Relaxed point defects in Hf3AlC2 (P63/mmc)

Each is one defect in a periodic cell, named by the atoms that it adds and removes. Nearby atoms may have rearranged, and its site needn't be the most stable one. Unless it was free, the lattice is the bulk crystal's, which may come from another functional.

One interstitial O atom (Al14C28Hf42O), relaxed in r2SCAN with the lattice free:
85
Lattice="-6.5637 -5.6853 0.0162 -8.2073 2.8457 0.0098 0.0308 0.0209 -19.7118" pbc="T T T"
Hf -11.472 -2.815 -19.679
Hf -8.184 -2.815 -19.675
Hf -4.9 -2.818 -19.695
Hf -9.83 0.026 -19.676
Hf -6.539 0.02 -19.686
Hf -3.266 0.024 -19.69
Hf 0.021 0.024 -19.699
C -8.182 -4.713 -18.291
C -13.109 -1.867 -18.288
C -9.826 -1.867 -18.293
C -6.541 -1.87 -18.299
C -3.261 -1.871 -18.305
C -8.183 0.976 -18.299
C -4.902 0.976 -18.304
Hf -9.823 -3.762 -17.115
Hf -6.539 -3.762 -17.121
Hf -11.464 -0.918 -17.116
Hf -8.181 -0.919 -17.121
Hf -4.898 -0.92 -17.127
Hf -1.618 -0.921 -17.131
Hf -6.542 1.922 -17.128
Al -6.539 -5.659 -14.777
Al -11.455 -2.815 -14.772
Al -8.178 -2.808 -14.777
Al -4.89 -2.805 -14.781
Al -9.82 0.03 -14.777
Al -6.534 0.027 -14.781
Al -3.258 0.028 -14.786
Hf -1.61 -0.919 -12.453
Hf -9.814 -3.758 -12.434
Hf -6.532 -3.756 -12.443
Hf -11.456 -0.913 -12.436
Hf -8.174 -0.914 -12.439
Hf -4.891 -0.915 -12.441
Hf -6.531 1.929 -12.449
C -8.171 -4.705 -11.257
C -13.095 -1.859 -11.253
C -9.814 -1.861 -11.256
C -6.53 -1.862 -11.261
C -3.249 -1.863 -11.265
C -8.171 0.982 -11.263
C -4.89 0.981 -11.266
Hf -6.528 -5.651 -9.894
Hf -11.454 -2.805 -9.872
Hf -8.17 -2.812 -9.877
Hf -4.886 -2.81 -9.876
Hf -9.808 0.038 -9.876
Hf -6.531 0.036 -9.88
Hf -3.245 0.035 -9.884
C -9.824 -3.751 -8.49
C -6.525 -3.754 -8.491
C -11.437 -0.9 -8.484
C -8.167 -0.923 -8.496
C -4.887 -0.916 -8.49
C -1.598 -0.909 -8.505
C -6.526 1.936 -8.5
Hf -8.147 -4.713 -7.298
Hf -13.113 -1.868 -7.29
Hf -9.807 -1.863 -7.319
Hf -3.246 -1.872 -7.312
Hf -6.539 -1.836 -7.311
Hf -8.167 1.012 -7.309
Hf -4.869 0.977 -7.319
O -14.681 -2.772 -6.223
Al -11.263 -2.914 -4.91
Al -8.243 -2.733 -4.901
Al -4.844 -2.605 -4.918
Al -9.86 -0.078 -4.905
Al -6.558 -0.035 -4.907
Al -3.363 0.013 -4.917
Al -0.521 -0.293 -4.658
Hf -13.144 -1.894 -2.552
Hf -4.944 0.949 -2.551
Hf -8.255 -4.708 -2.504
Hf -9.859 -1.886 -2.516
Hf -6.57 -1.902 -2.545
Hf -3.278 -1.881 -2.546
Hf -8.215 0.907 -2.505
C -6.571 -3.793 -1.368
C -11.512 -0.942 -1.364
C -4.932 -0.946 -1.36
C -1.649 -0.942 -1.354
C -6.578 1.905 -1.372
C -9.876 -3.779 -1.332
C -8.211 -0.961 -1.333
